Relaxed structures from a DFT study of these cases:
- an O vacancy with added NH near the interface of amorphous HfO2 on amorphous In2O3
- an O vacancy near the interface of amorphous HfO2 on amorphous In2O3

They can include metastable forms and reference structures, such as a clean host or a free molecule. Learned potentials proposed many of the starting structures, and made any amorphous part.

A periodic cell (HHf40In52NO157, charge +2), relaxed in r2SCAN:
251
Lattice="11 0 0 0 11 0 0 0 26.2338" pbc="T T T"
O 7.75 3.691 0.001
Hf 7.7 8.137 0.214
Hf 5.707 5.403 0.327
O 9.523 7.178 0.273
O 5.802 9.444 0.297
O 10.958 4.582 0.414
In 1.836 5.653 0.473
O 3.973 6.353 0.482
O 1.024 0.854 0.574
In 9.792 0.242 0.664
O 7.687 0.92 0.761
O 2.686 3.665 0.991
O 2.74 9.694 1.106
In 4.202 8.239 1.281
In 5.69 0.324 1.422
In 0.719 2.913 1.416
O 3.75 1.275 1.611
O 6.595 7.068 1.598
O 8.649 9.388 1.643
In 10.757 8.302 1.845
O 9.858 2 1.95
O 1.567 7.201 1.997
In 7.867 2.864 2.063
O 5.612 4.545 2.121
In 2.087 0.157 2.46
O 6.08 1.97 2.705
In 4.197 3.049 2.709
O 0.957 4.713 2.91
O 0.202 10.136 3.038
O 8.184 4.668 3.195
O 1.311 1.942 3.311
O 4.312 7.455 3.315
In 7.492 9.241 3.314
O 5.61 10.184 3.286
In 6.332 6.01 3.454
In 10.117 5.35 3.586
In 2.383 6.4 3.707
O 10.038 7.459 3.696
In 10.252 1.483 3.987
O 8.215 1.993 4.157
O 3.508 4.503 4.151
O 7.119 7.624 4.455
O 2.662 10.566 4.515
In 1.601 3.58 4.638
In 6.322 0.938 4.657
O 4.335 2 4.702
In 4.241 9.04 4.779
O 10.422 3.46 4.92
In 0.772 9.556 4.996
O 7.894 10.417 4.981
O 2.257 8.03 5.167
In 8.132 3.716 5.362
O 6.327 5.051 5.415
O 1.31 5.594 5.507
In 8.903 7.574 5.571
O 10.72 0.466 5.722
O 9.189 5.55 5.676
In 4.772 3.684 5.873
In 3.207 0.852 6.165
O 5.074 10.661 6.168
O 6.685 2.421 6.337
O 1.865 2.571 6.453
O 10.346 8.877 6.459
O 4.586 7.901 6.613
In 8.989 10.566 6.697
In 10.79 4.843 6.814
In 2.626 6.725 6.88
O 7.552 7.895 7.146
O 4.125 5.188 7.227
In 5.968 6.337 7.179
In 0.338 1.616 7.555
O 4.215 2.299 7.565
O 9.807 3.155 7.68
O 1.896 10.917 7.652
In 5.667 9.377 7.832
In 6.041 1.434 8.085
O 1.5 5 8.09
O 7.403 10.773 8.148
O 10.124 0.125 8.422
O 1.578 7.705 8.379
O 9.823 6.051 8.453
In 0.448 9.407 8.529
In 2.939 3.632 8.553
O 7.166 5.141 8.625
In 8.186 7.288 9.056
O 5.956 7.735 9.106
O 4.724 10.902 9.123
O 1.51 2.15 9.4
In 9.009 4.144 9.351
In 0.659 6.19 9.531
In 2.712 0.37 9.65
O 9.637 8.82 9.628
O 6.465 2.181 9.999
In 8.647 10.816 10.027
O 4.059 4.292 10.12
In 6.068 4.3 10.236
O 1.412 9.945 10.417
O 10.7 4.549 10.495
O 9.353 1.738 10.737
O 6.713 10.023 11.04
In 5.495 0.684 11.131
In 0.3 2.651 11.113
O 7.97 7.315 11.171
O 3.608 7.399 11.249
In 5.696 7.93 11.158
O 7.953 4.244 11.25
O 0.649 7.059 11.389
O 3.54 1.093 11.504
O 5.821 5.828 11.709
In 9.835 8.192 11.697
O 1.968 4.26 11.84
In 2.071 8.608 11.876
In 3.753 5.413 11.962
O 9.079 10.162 12.074
In 8.312 2.543 12.435
In 0.285 5.32 12.697
In 7.723 5.825 12.722
O 0.923 1.478 12.791
In 2.851 2.567 12.944
O 6.65 1.047 13.038
O 10.242 3.57 12.954
O 4.582 3.671 13.117
O 5.86 8.445 13.193
O 0.289 8.993 13.215
O 9.605 6.71 13.277
In 7.317 9.897 13.275
In 10.494 10.928 13.358
O 3.191 9.167 13.547
H 4.049 0.509 13.649
O 9.262 1.502 14.026
O 7.265 3.538 14.08
O 4.056 6.07 14.177
O 3.634 1.005 14.377
O 1.622 3.792 14.382
O 0.931 6.347 14.451
N 6.658 0.549 14.575
O 6.863 6.014 14.596
Hf 0.091 2.584 14.675
Hf 5.452 4.36 14.789
Hf 4.525 8.093 14.755
O 8.901 9.184 14.774
Hf 10.534 7.755 14.931
In 2.152 10.341 14.89
O 0.488 0.488 15.194
Hf 2.465 5.479 15.497
Hf 7.941 2.284 15.582
O 9.653 3.648 15.647
O 1.107 8.707 15.75
O 3.643 3.88 15.935
O 6.153 8.4 15.869
O 3.875 9.827 16.032
Hf 4.949 0.671 16.14
O 5.92 2.671 16.212
O 9.352 6.524 16.217
O 3.318 7.223 16.301
Hf 7.221 6.866 16.428
Hf 8.322 10.087 16.53
O 9.12 0.937 16.561
O 0.847 2.439 16.66
O 5.72 5.438 16.695
O 10.205 9.752 17.212
O 6.407 10.806 17.204
Hf 9.406 4.738 17.298
O 1.703 5.094 17.321
Hf 2.26 8.502 17.432
Hf 0.078 0.723 17.485
O 3.622 1.25 17.485
O 8.015 3.273 17.482
Hf 2.551 3.142 17.626
O 8.004 8.416 17.701
O 1.656 10.443 17.808
Hf 6.226 4.05 17.99
O 7.687 5.676 18.222
O 0.649 7.506 18.15
O 4.399 3.445 18.547
O 10.607 4.465 18.799
Hf 9.999 8.636 18.919
O 8.395 10.47 18.87
O 1.497 1.664 18.982
Hf 6.538 9.779 19.035
O 10.064 1.579 19.076
O 3.261 9.093 19.175
Hf 2.939 0.194 19.342
O 5.892 7.927 19.349
Hf 1.193 5.835 19.37
O 3.122 6.343 19.495
O 2.126 3.919 19.606
O 5.019 10.937 19.719
O 9.041 7.225 19.937
Hf 0.232 2.941 20.144
O 6.133 4.509 20.058
Hf 7.151 6.44 20.204
O 10.502 9.972 20.293
Hf 8.902 0.648 20.463
Hf 4.097 3.691 20.513
Hf 4.033 7.691 20.488
O 7.2 1.845 20.626
O 0.469 7.485 20.61
O 3.652 1.731 20.794
O 7.088 10.25 21.054
O 0.288 4.939 21.173
O 1.961 10.752 21.175
O 8.424 5.161 21.294
O 9.576 2.52 21.377
Hf 5.601 0.821 21.503
O 5.476 6.674 21.456
Hf 0.857 9.129 21.746
Hf 9.893 6.555 21.85
Hf 7.448 3.528 21.861
O 1.091 2.486 21.983
O 3.185 4.745 21.956
O 7.786 7.609 22.016
O 2.783 8.092 22.005
O 5.365 2.883 22.141
O 9.269 0.151 22.403
O 10.006 8.549 22.641
O 4.264 10.926 22.7
Hf 2.469 1.08 22.796
Hf 8.014 9.573 22.886
Hf 1.316 4.455 23.002
O 6.436 4.818 23.191
O 0.688 6.493 23.158
Hf 10.216 1.799 23.312
Hf 6.431 6.841 23.359
O 6.773 0.357 23.555
O 8.198 2.836 23.564
Hf 4.424 4.413 23.608
O 6.128 8.865 23.634
O 0.799 0.597 23.791
O 2.983 2.834 23.796
O 1.166 9.056 23.815
O 9.268 6.279 23.904
O 4.511 6.465 23.884
O 10.765 3.665 24.006
Hf 2.604 7.328 23.977
O 2.487 5.233 24.506
Hf 5.009 10.326 24.532
Hf 10.461 7.891 24.681
O 3.123 0.447 24.837
O 8.561 9.015 24.788
O 3.513 8.915 24.943
O 9.342 1.168 25.062
Hf 7.396 1.78 25.112
In 9.384 4.735 25.318
O 6.89 6.577 25.362
O 4.986 3.857 25.48
Hf 1.756 10.123 25.545
O 5.456 1.115 25.619
O 1.266 7.367 25.588
In 3.528 2.249 25.873
O 10.86 9.515 26.225

A periodic cell (HHf40In52NO157, charge +3, net moment 1 μB), relaxed in r2SCAN:
251
Lattice="11 0 0 0 11 0 0 0 26.2338" pbc="T T T"
O 10.868 9.472 0.014
Hf 7.708 8.134 0.189
Hf 5.607 5.438 0.329
O 9.516 7.149 0.29
O 5.842 9.466 0.259
O 10.962 4.549 0.477
In 1.846 5.603 0.468
In 9.78 0.193 0.607
O 1.071 0.771 0.561
O 3.905 6.393 0.575
O 7.711 0.884 0.731
O 2.7 3.624 0.986
O 2.709 9.541 1.19
In 0.747 2.794 1.273
In 5.742 0.33 1.389
In 4.368 8.27 1.367
O 3.787 1.225 1.588
O 6.513 7.187 1.654
O 8.643 9.366 1.654
O 9.9 1.94 1.869
In 10.657 8.351 1.881
In 7.933 2.856 2.041
O 5.606 4.57 2.113
O 1.463 7.155 2.081
In 2.133 0.13 2.457
O 6.117 1.992 2.655
In 4.205 3.029 2.688
O 1.093 5.024 2.888
O 8.239 4.688 3.13
O 0.215 10.165 3.074
O 1.387 2.012 3.219
O 5.617 10.157 3.236
In 7.471 9.162 3.318
O 4.293 7.499 3.381
In 6.461 5.944 3.453
In 10.15 5.365 3.58
O 10.003 7.468 3.707
In 2.486 6.442 3.838
In 10.32 1.428 3.894
O 8.29 1.982 4.097
O 3.538 4.494 4.161
O 7.133 7.575 4.514
O 2.683 10.562 4.501
In 6.369 0.938 4.568
O 4.357 1.989 4.647
In 1.621 3.613 4.628
O 10.492 3.47 4.66
In 4.27 9.065 4.833
O 7.902 10.396 4.939
In 0.806 9.572 5.044
O 2.274 8.045 5.271
In 8.3 3.631 5.43
O 6.432 5.011 5.418
O 1.365 5.564 5.603
In 8.938 7.526 5.608
O 10.728 0.456 5.676
O 9.31 5.508 5.715
In 4.831 3.692 5.816
In 3.213 0.867 6.123
O 6.722 2.395 6.209
O 5.121 10.683 6.164
O 1.834 2.558 6.417
O 10.377 8.845 6.479
O 4.643 7.895 6.624
In 9.01 10.529 6.65
In 10.857 4.882 6.989
In 2.679 6.722 6.992
In 6.043 6.315 7.147
O 4.208 5.17 7.247
O 7.636 7.816 7.219
O 9.69 3.102 7.397
In 0.342 1.569 7.516
O 4.231 2.307 7.46
O 1.892 10.887 7.593
In 6.033 1.334 7.843
In 5.723 9.313 7.87
O 7.426 10.721 8.086
O 1.603 4.994 8.179
O 10.135 0.081 8.383
In 3.011 3.583 8.537
O 10.078 6.197 8.531
O 1.647 7.658 8.519
O 7.277 5.131 8.621
In 0.406 9.295 8.578
O 4.727 10.929 8.988
In 8.229 7.15 9.147
O 5.936 7.635 9.116
In 8.682 3.501 9.263
O 1.505 2.163 9.352
In 2.683 0.329 9.575
O 6.659 2.348 9.582
O 9.585 8.806 9.674
In 0.916 6.064 9.805
O 10.385 4.481 9.985
In 8.655 10.765 9.975
O 4.043 4.133 10.219
In 6.032 4.434 10.202
O 1.392 9.951 10.401
O 9.406 1.832 10.527
In 5.599 0.806 10.821
O 6.654 9.992 10.894
In 0.395 2.882 11.064
O 7.908 7.331 11.214
O 3.492 7.368 11.238
In 5.608 7.96 11.158
O 3.629 1.088 11.302
O 7.828 4.236 11.312
O 1.653 4.725 11.5
O 0.472 7.158 11.478
O 5.727 5.869 11.742
In 9.705 8.278 11.825
In 1.983 8.632 11.9
In 3.656 5.388 11.996
O 9.011 10.309 12.049
In 8.431 2.533 12.312
O 6.733 1.243 12.492
In 7.668 5.874 12.73
O 0.994 1.676 12.778
O 10.233 3.689 12.795
In 3.043 2.186 12.969
In 0.222 5.525 12.97
O 4.377 3.701 13.158
O 5.815 8.54 13.172
In 7.097 10.188 13.161
O 0.236 9.063 13.294
O 9.502 6.799 13.418
H 6.497 2.421 13.539
O 3.153 9.139 13.534
In 10.261 10.858 13.616
O 9.243 1.624 14.03
O 6.938 3.19 14.027
O 4.036 6.097 14.23
O 1.493 4.082 14.271
O 3.606 1.059 14.604
Hf 0.13 2.684 14.589
O 8.857 9.353 14.627
O 6.899 5.739 14.655
O 0.833 6.537 14.713
Hf 4.487 8.147 14.761
In 2.218 10.463 14.806
Hf 5.293 4.354 14.88
N 6.8 0.361 15.046
O 0.493 0.594 15.176
Hf 10.481 8.011 15.169
O 9.583 3.668 15.589
Hf 2.404 5.566 15.569
Hf 7.961 2.216 15.708
O 6.23 8.368 15.75
O 1.206 8.892 15.746
O 3.542 3.891 15.948
O 3.863 9.804 16.086
Hf 4.859 0.686 16.183
O 5.899 2.691 16.306
O 9.277 6.553 16.294
O 3.324 7.248 16.351
Hf 8.111 10.044 16.448
Hf 7.173 6.805 16.454
O 9.126 0.83 16.589
O 0.83 2.53 16.615
O 5.65 5.421 16.757
O 10.044 9.375 16.904
Hf 9.409 4.747 17.298
Hf 0.094 0.818 17.432
O 1.703 5.115 17.392
Hf 2.263 8.577 17.429
O 6.286 10.752 17.354
O 8.052 3.244 17.53
O 3.609 1.243 17.631
Hf 2.533 3.168 17.687
O 7.815 8.383 17.732
O 1.508 10.46 17.907
Hf 6.231 4.023 18.029
O 7.669 5.632 18.241
O 0.661 7.535 18.155
O 4.374 3.506 18.565
O 10.6 4.482 18.813
Hf 9.909 8.642 18.827
O 8.47 10.393 18.806
O 10.056 1.585 19.047
O 1.468 1.721 18.957
Hf 6.555 9.723 19.079
O 3.199 9.095 19.218
Hf 2.918 0.201 19.387
Hf 1.198 5.863 19.397
O 5.849 7.891 19.398
O 3.138 6.309 19.581
O 2.112 3.93 19.662
O 4.987 10.83 19.826
O 9.061 7.206 19.907
O 6.134 4.489 20.097
Hf 0.212 2.958 20.156
Hf 7.147 6.427 20.221
O 10.487 9.914 20.261
Hf 8.927 0.604 20.431
Hf 4.081 3.701 20.538
Hf 4.03 7.697 20.525
O 7.204 1.812 20.599
O 0.509 7.433 20.678
O 3.647 1.733 20.796
O 7.163 10.239 21.04
O 0.27 4.922 21.214
O 1.922 10.765 21.206
O 8.425 5.147 21.297
O 9.569 2.495 21.36
Hf 5.615 0.8 21.516
O 5.479 6.658 21.513
Hf 0.842 9.115 21.745
Hf 7.455 3.499 21.837
Hf 9.897 6.538 21.852
O 1.08 2.478 22.006
O 3.187 4.736 22.01
O 7.805 7.592 22.004
O 2.79 8.081 22.061
O 5.371 2.862 22.151
O 9.31 0.124 22.377
O 10.017 8.526 22.657
O 4.26 10.917 22.711
Hf 2.463 1.057 22.821
Hf 8.041 9.556 22.877
Hf 1.312 4.438 23.03
O 6.462 4.778 23.216
O 0.655 6.454 23.24
Hf 10.232 1.779 23.288
Hf 6.48 6.797 23.377
O 6.786 0.323 23.518
O 8.218 2.8 23.534
Hf 4.449 4.381 23.622
O 6.163 8.826 23.646
O 0.804 0.576 23.806
O 3.005 2.802 23.824
O 1.167 9.018 23.841
O 9.22 6.268 23.915
O 4.557 6.42 23.978
Hf 2.633 7.302 24.006
O 10.778 3.634 24.055
O 2.493 5.209 24.541
Hf 5.03 10.301 24.513
Hf 10.479 7.851 24.69
O 8.589 9.01 24.8
O 3.132 0.386 24.871
O 9.354 1.123 25.025
O 3.543 8.881 24.956
Hf 7.424 1.767 25.087
In 9.396 4.721 25.331
O 6.887 6.551 25.422
O 4.984 3.856 25.518
O 5.48 1.111 25.577
O 1.295 7.36 25.643
Hf 1.793 10.036 25.576
In 3.566 2.204 25.861
O 7.814 3.617 26.213

A periodic cell (HHf40In52NO157, charge +3, net moment 1 μB), relaxed in r2SCAN:
251
Lattice="11 0 0 0 11 0 0 0 26.2338" pbc="T T T"
O 10.876 9.476 0.014
Hf 7.717 8.133 0.194
Hf 5.602 5.447 0.323
O 9.523 7.163 0.305
O 5.844 9.473 0.269
O 10.963 4.544 0.459
In 1.845 5.597 0.457
In 9.788 0.197 0.622
O 1.066 0.781 0.566
O 3.898 6.399 0.569
O 7.716 0.884 0.739
O 2.698 3.627 0.989
O 2.702 9.549 1.193
In 0.742 2.802 1.28
In 5.738 0.341 1.391
In 4.359 8.277 1.359
O 3.78 1.232 1.592
O 6.498 7.189 1.645
O 8.638 9.37 1.666
O 9.892 1.952 1.885
In 10.655 8.354 1.884
In 7.924 2.866 2.043
O 5.598 4.577 2.109
O 1.454 7.146 2.072
In 2.121 0.139 2.46
O 6.107 2.002 2.66
In 4.195 3.041 2.69
O 1.07 5.021 2.892
O 8.228 4.702 3.133
O 0.204 10.172 3.07
O 1.371 2.021 3.23
In 7.455 9.192 3.326
O 5.597 10.178 3.251
In 6.446 5.958 3.446
O 4.277 7.516 3.381
In 10.135 5.377 3.596
O 10.023 7.484 3.73
In 2.468 6.454 3.835
In 10.302 1.453 3.912
O 8.27 2.004 4.112
O 3.522 4.513 4.162
O 7.132 7.588 4.502
O 2.654 10.581 4.516
In 6.342 0.963 4.579
In 1.609 3.625 4.631
O 4.33 2.01 4.658
O 10.477 3.488 4.697
In 4.24 9.087 4.83
In 0.772 9.579 5.043
O 7.867 10.418 4.957
O 2.248 8.057 5.266
In 8.264 3.653 5.441
O 6.401 5.034 5.413
O 1.344 5.577 5.604
In 8.926 7.544 5.612
O 10.695 0.465 5.687
O 9.278 5.524 5.721
In 4.798 3.718 5.83
In 3.176 0.886 6.141
O 6.684 2.421 6.217
O 5.08 10.713 6.186
O 1.798 2.572 6.425
O 10.351 8.869 6.495
O 4.613 7.926 6.624
In 8.971 10.543 6.671
In 10.828 4.878 6.98
In 2.648 6.74 6.992
In 6.022 6.354 7.128
O 7.616 7.843 7.212
O 4.188 5.202 7.266
O 9.651 3.119 7.431
In 0.302 1.586 7.521
O 4.191 2.341 7.473
O 1.855 10.915 7.626
In 5.994 1.368 7.857
In 5.668 9.357 7.88
O 7.378 10.752 8.1
O 1.571 5.003 8.178
O 10.089 0.113 8.406
O 10.036 6.192 8.53
O 1.595 7.674 8.509
In 2.97 3.595 8.569
O 7.249 5.17 8.607
In 0.37 9.324 8.593
O 4.669 10.975 9.022
In 8.199 7.179 9.144
O 5.918 7.688 9.117
In 8.642 3.519 9.307
O 1.441 2.19 9.37
In 2.624 0.37 9.623
O 6.599 2.404 9.584
O 9.54 8.835 9.682
In 0.865 6.076 9.787
O 10.35 4.498 10.038
In 8.603 10.811 9.998
O 4.014 4.152 10.249
In 6.001 4.499 10.172
O 1.343 9.971 10.428
O 9.294 1.864 10.608
In 5.522 0.876 10.839
O 6.616 10.081 10.919
In 0.293 2.837 11.085
O 7.851 7.347 11.215
O 3.481 7.439 11.167
In 5.605 8.018 11.158
O 3.546 1.19 11.349
O 7.784 4.298 11.316
O 1.641 4.742 11.506
O 0.429 7.171 11.459
O 5.665 5.897 11.732
In 9.651 8.285 11.827
In 3.606 5.47 11.938
In 1.958 8.633 11.904
O 8.97 10.312 12.063
In 8.277 2.639 12.446
O 6.58 1.379 12.537
O 0.861 1.54 12.739
O 10.233 3.679 12.831
In 7.592 5.905 12.774
H 5.372 2.742 12.921
In 0.152 5.525 12.906
In 2.897 2.212 13.08
O 4.669 3.4 13.161
O 5.832 8.596 13.168
In 7.072 10.286 13.163
O 0.223 9.039 13.285
O 9.455 6.797 13.405
In 10.335 10.907 13.499
O 3.154 9.02 13.564
O 9.236 1.616 14.028
O 1.676 3.822 14.15
O 3.966 5.925 14.092
O 7.218 3.581 14.219
O 3.581 0.992 14.603
Hf 0.122 2.627 14.615
O 6.629 6.111 14.614
O 0.762 6.363 14.709
Hf 4.574 8.062 14.735
O 8.884 9.341 14.657
In 2.227 10.378 14.82
Hf 5.425 4.382 14.937
N 6.81 0.39 15.034
Hf 10.465 7.992 15.149
O 0.5 0.532 15.162
Hf 2.412 5.471 15.511
O 9.716 3.679 15.643
Hf 7.945 2.261 15.661
O 1.223 8.771 15.721
O 6.214 8.463 15.839
O 3.606 3.855 15.933
O 3.874 9.733 16.085
Hf 4.88 0.646 16.166
O 5.922 2.664 16.308
O 9.235 6.56 16.262
O 3.364 7.141 16.265
Hf 7.172 6.875 16.501
Hf 8.169 10.089 16.451
O 9.166 0.865 16.577
O 0.911 2.453 16.596
O 5.728 5.38 16.774
O 10.1 9.408 16.923
Hf 9.433 4.764 17.301
Hf 0.117 0.764 17.419
O 1.738 5.062 17.361
Hf 2.327 8.511 17.387
O 6.321 10.773 17.367
O 8.09 3.257 17.51
O 3.658 1.206 17.635
Hf 2.582 3.124 17.673
O 7.877 8.408 17.744
O 1.561 10.403 17.856
Hf 6.286 3.994 18.067
O 0.694 7.496 18.134
O 7.691 5.641 18.271
O 4.418 3.479 18.565
O 10.631 4.469 18.805
Hf 9.965 8.635 18.835
O 8.505 10.405 18.813
O 10.093 1.568 19.046
O 1.502 1.674 18.954
Hf 6.593 9.718 19.07
O 3.224 9.054 19.188
Hf 2.943 0.16 19.367
Hf 1.23 5.838 19.378
O 5.881 7.874 19.373
O 2.144 3.899 19.645
O 3.17 6.29 19.557
O 5.003 10.784 19.84
O 9.083 7.217 19.918
Hf 0.246 2.933 20.14
O 6.162 4.475 20.117
Hf 7.175 6.425 20.233
O 10.531 9.914 20.26
Hf 8.953 0.605 20.431
Hf 4.104 3.672 20.534
Hf 4.056 7.682 20.51
O 7.223 1.807 20.594
O 0.531 7.426 20.654
O 3.681 1.707 20.788
O 7.189 10.231 21.041
O 0.305 4.911 21.2
O 1.961 10.738 21.205
O 8.457 5.138 21.299
O 9.596 2.489 21.358
Hf 5.636 0.782 21.513
O 5.501 6.662 21.512
Hf 0.872 9.097 21.741
Hf 7.478 3.492 21.839
Hf 9.928 6.529 21.846
O 1.107 2.459 21.996
O 3.214 4.724 21.999
O 7.826 7.582 22.015
O 2.816 8.063 22.052
O 5.393 2.847 22.158
O 9.331 0.116 22.379
O 10.039 8.517 22.654
O 4.282 10.913 22.719
Hf 2.485 1.045 22.814
Hf 8.061 9.55 22.877
Hf 1.337 4.428 23.016
O 6.481 4.776 23.212
O 0.684 6.45 23.221
Hf 10.253 1.766 23.288
Hf 6.492 6.797 23.381
O 6.807 0.317 23.524
O 8.243 2.802 23.542
Hf 4.47 4.371 23.615
O 6.177 8.824 23.651
O 0.826 0.566 23.808
O 3.021 2.795 23.816
O 1.187 9.01 23.839
O 9.251 6.259 23.92
O 10.805 3.623 24.041
O 4.573 6.412 23.981
Hf 2.648 7.295 24.004
O 2.508 5.202 24.532
Hf 5.044 10.298 24.521
Hf 10.489 7.847 24.691
O 8.6 9 24.8
O 3.146 0.385 24.877
O 9.372 1.119 25.031
O 3.553 8.877 24.964
Hf 7.439 1.757 25.088
In 9.402 4.689 25.306
O 6.902 6.546 25.423
O 4.987 3.858 25.518
O 5.49 1.115 25.579
O 1.299 7.35 25.636
Hf 1.797 10.04 25.569
In 3.57 2.208 25.861
O 7.822 3.607 26.212

A periodic cell (HHf40In52NO157, charge +3, net moment 1 μB), relaxed in r2SCAN:
251
Lattice="11 0 0 0 11 0 0 0 26.2338" pbc="T T T"
O 10.873 9.47 0.014
Hf 7.713 8.127 0.22
Hf 5.57 5.476 0.338
O 9.525 7.157 0.31
O 5.845 9.471 0.25
O 10.966 4.54 0.447
O 1.066 0.785 0.55
In 1.836 5.604 0.502
In 9.792 0.188 0.647
O 3.874 6.428 0.575
O 7.723 0.858 0.738
O 2.701 3.628 0.98
O 2.712 9.573 1.181
In 0.74 2.798 1.261
In 5.747 0.335 1.39
In 4.363 8.297 1.397
O 3.792 1.239 1.587
O 6.457 7.204 1.643
O 8.633 9.35 1.685
O 9.883 1.956 1.888
In 10.652 8.358 1.905
In 7.923 2.898 2.036
O 5.6 4.588 2.11
O 1.468 7.19 2.074
In 2.122 0.157 2.455
O 6.12 2.003 2.647
In 4.205 3.05 2.683
O 8.276 4.813 2.873
O 1.081 5.055 2.853
O 0.194 10.203 3.031
O 1.37 2.042 3.207
O 5.593 10.175 3.239
In 6.527 5.942 3.439
O 4.257 7.551 3.401
In 7.457 9.207 3.364
In 10.125 5.388 3.552
In 2.46 6.486 3.844
O 10.104 7.511 3.786
In 10.289 1.519 3.922
O 8.259 2.131 4.133
O 3.533 4.521 4.143
O 7.214 7.568 4.492
O 2.631 10.614 4.51
In 6.33 0.995 4.582
In 1.635 3.642 4.606
O 4.336 2.017 4.654
O 10.521 3.527 4.706
In 4.208 9.111 4.847
O 7.878 10.514 4.917
In 0.742 9.595 4.998
O 2.227 8.098 5.276
O 6.412 5.011 5.409
In 8.248 3.625 5.598
O 9.218 5.495 5.596
O 1.371 5.605 5.565
O 10.688 0.516 5.677
In 8.98 7.524 5.693
In 4.785 3.722 5.833
In 3.175 0.899 6.149
O 5.061 10.707 6.184
O 6.661 2.39 6.268
O 1.808 2.596 6.411
O 10.342 8.951 6.473
O 4.593 7.927 6.626
In 8.957 10.597 6.654
In 10.806 4.917 6.87
In 2.638 6.773 6.997
In 6.001 6.355 7.131
O 4.166 5.213 7.234
O 7.548 7.913 7.169
O 9.639 3.156 7.432
In 0.316 1.616 7.517
O 4.172 2.352 7.493
O 1.859 10.94 7.641
In 5.964 1.376 7.927
In 5.686 9.348 7.87
O 1.519 5.051 8.141
O 9.965 6.406 8.149
O 7.378 10.764 8.094
O 10.084 0.153 8.393
O 1.638 7.752 8.523
In 0.398 9.393 8.538
In 2.931 3.652 8.551
O 7.271 5.14 8.595
In 8.227 7.195 9.06
O 5.928 7.658 9.097
O 4.679 10.951 9.061
O 1.461 2.192 9.362
In 8.734 3.6 9.36
In 0.535 6.205 9.545
In 2.651 0.394 9.647
O 6.575 2.356 9.672
O 9.613 8.83 9.663
In 8.609 10.792 9.985
O 10.446 4.488 10.149
O 4.021 4.252 10.17
In 6.02 4.451 10.17
O 1.335 10.004 10.451
O 9.295 1.835 10.618
In 5.555 0.824 10.914
O 6.666 10.007 10.882
In 0.265 2.821 11.068
In 5.673 8.009 11.142
O 7.949 7.313 11.165
O 7.81 4.234 11.315
O 3.564 7.454 11.275
O 3.575 1.178 11.409
O 0.544 7.032 11.435
O 5.756 5.919 11.693
O 1.841 4.35 11.783
In 9.747 8.233 11.763
In 1.978 8.61 11.858
In 3.699 5.467 11.957
O 9.045 10.253 12.038
In 8.243 2.56 12.462
O 6.692 1.143 12.599
O 0.903 1.574 12.741
In 7.67 5.859 12.71
In 2.837 2.595 12.838
O 10.196 3.642 12.912
In 0.261 5.413 12.883
O 4.51 3.738 13.118
O 5.795 8.611 13.184
In 7.202 10.153 13.191
O 0.212 9.023 13.256
In 10.508 10.986 13.283
O 9.532 6.736 13.358
H 4.243 0.665 13.65
O 3.077 9.141 13.564
O 9.25 1.522 14.033
O 7.205 3.45 14.205
O 3.987 6.099 14.189
O 1.547 3.917 14.34
O 3.737 1.071 14.376
Hf 0.07 2.629 14.641
O 6.768 5.991 14.575
O 0.843 6.467 14.63
Hf 4.487 8.095 14.697
O 8.714 9.147 14.656
Hf 5.411 4.316 14.819
In 2.201 10.452 14.846
Hf 10.353 7.866 15.041
N 6.842 0.328 15.089
O 0.511 0.534 15.146
Hf 2.423 5.51 15.531
Hf 7.932 2.225 15.665
O 9.662 3.623 15.696
O 1.068 8.813 15.8
O 3.593 3.865 15.94
O 6.041 8.355 15.908
O 3.816 9.86 16.06
Hf 4.945 0.651 16.239
O 9.26 6.494 16.244
O 5.894 2.634 16.302
O 3.223 7.284 16.284
Hf 7.138 6.831 16.427
Hf 8.187 10.084 16.41
O 9.205 0.828 16.59
O 0.898 2.454 16.633
O 5.682 5.384 16.716
O 10.156 9.301 16.827
Hf 9.389 4.732 17.337
O 1.738 5.096 17.38
O 6.338 10.769 17.379
Hf 0.122 0.808 17.459
O 8.034 3.225 17.535
Hf 2.29 8.53 17.523
O 3.622 1.215 17.595
Hf 2.573 3.168 17.669
O 7.901 8.404 17.673
O 1.537 10.415 17.889
Hf 6.235 4.013 18.02
O 7.654 5.645 18.24
O 0.683 7.514 18.202
O 4.405 3.444 18.58
O 10.626 4.466 18.818
Hf 9.942 8.614 18.834
O 8.552 10.372 18.787
O 1.517 1.691 18.986
O 10.095 1.577 19.062
Hf 6.622 9.699 19.076
O 3.253 9.091 19.229
Hf 2.957 0.193 19.402
Hf 1.222 5.832 19.416
O 5.901 7.878 19.392
O 3.15 6.361 19.528
O 2.156 3.923 19.66
O 5.042 10.809 19.818
O 9.077 7.203 19.899
O 6.153 4.466 20.098
Hf 0.255 2.938 20.169
Hf 7.169 6.396 20.235
O 10.528 9.883 20.263
Hf 8.969 0.585 20.442
Hf 4.072 7.681 20.547
O 7.245 1.782 20.606
Hf 4.122 3.655 20.553
O 0.528 7.4 20.704
O 3.68 1.693 20.805
O 7.223 10.207 21.021
O 0.306 4.894 21.218
O 1.956 10.731 21.205
O 8.465 5.117 21.283
O 9.611 2.466 21.369
Hf 5.662 0.763 21.533
O 5.505 6.641 21.517
Hf 7.49 3.471 21.84
Hf 0.867 9.089 21.762
Hf 9.922 6.514 21.871
O 1.121 2.452 22.008
O 3.227 4.723 21.998
O 7.834 7.557 22.009
O 2.813 8.048 22.067
O 5.408 2.826 22.153
O 9.344 0.095 22.381
O 10.034 8.504 22.668
O 4.281 10.887 22.706
Hf 2.499 1.035 22.825
Hf 8.065 9.531 22.884
Hf 1.345 4.415 23.04
O 6.489 4.762 23.201
Hf 10.26 1.747 23.303
O 0.661 6.423 23.252
Hf 6.521 6.778 23.403
O 6.805 0.295 23.492
O 8.248 2.767 23.529
Hf 4.477 4.373 23.629
O 6.171 8.807 23.624
O 0.837 0.544 23.808
O 3.03 2.793 23.816
O 1.182 8.992 23.849
O 9.22 6.248 23.922
O 10.803 3.608 24.047
O 4.592 6.406 23.999
Hf 2.65 7.285 24.03
O 2.522 5.197 24.537
Hf 5.046 10.278 24.522
Hf 10.487 7.836 24.712
O 8.58 8.979 24.804
O 3.156 0.384 24.87
O 9.383 1.088 25.033
O 3.549 8.878 24.956
Hf 7.453 1.741 25.097
In 9.399 4.687 25.316
O 6.91 6.53 25.44
O 4.993 3.866 25.528
O 5.502 1.106 25.564
O 1.297 7.336 25.644
Hf 1.794 10.047 25.571
In 3.586 2.207 25.863
O 7.839 3.56 26.176
